Relaxed crystal structures

Rb2MgTe2 (Ibam), relaxed in r2SCAN:
{"group": "Ibam", "cell": {"a": 7.789, "b": 14.77, "c": 7.17}, "sites": [["Rb", "8j", 0.17, 0.3551, 0], ["Mg", "4a", 0, 0, 0.25], ["Te", "8j", 0.1947, 0.1053, 0]]}
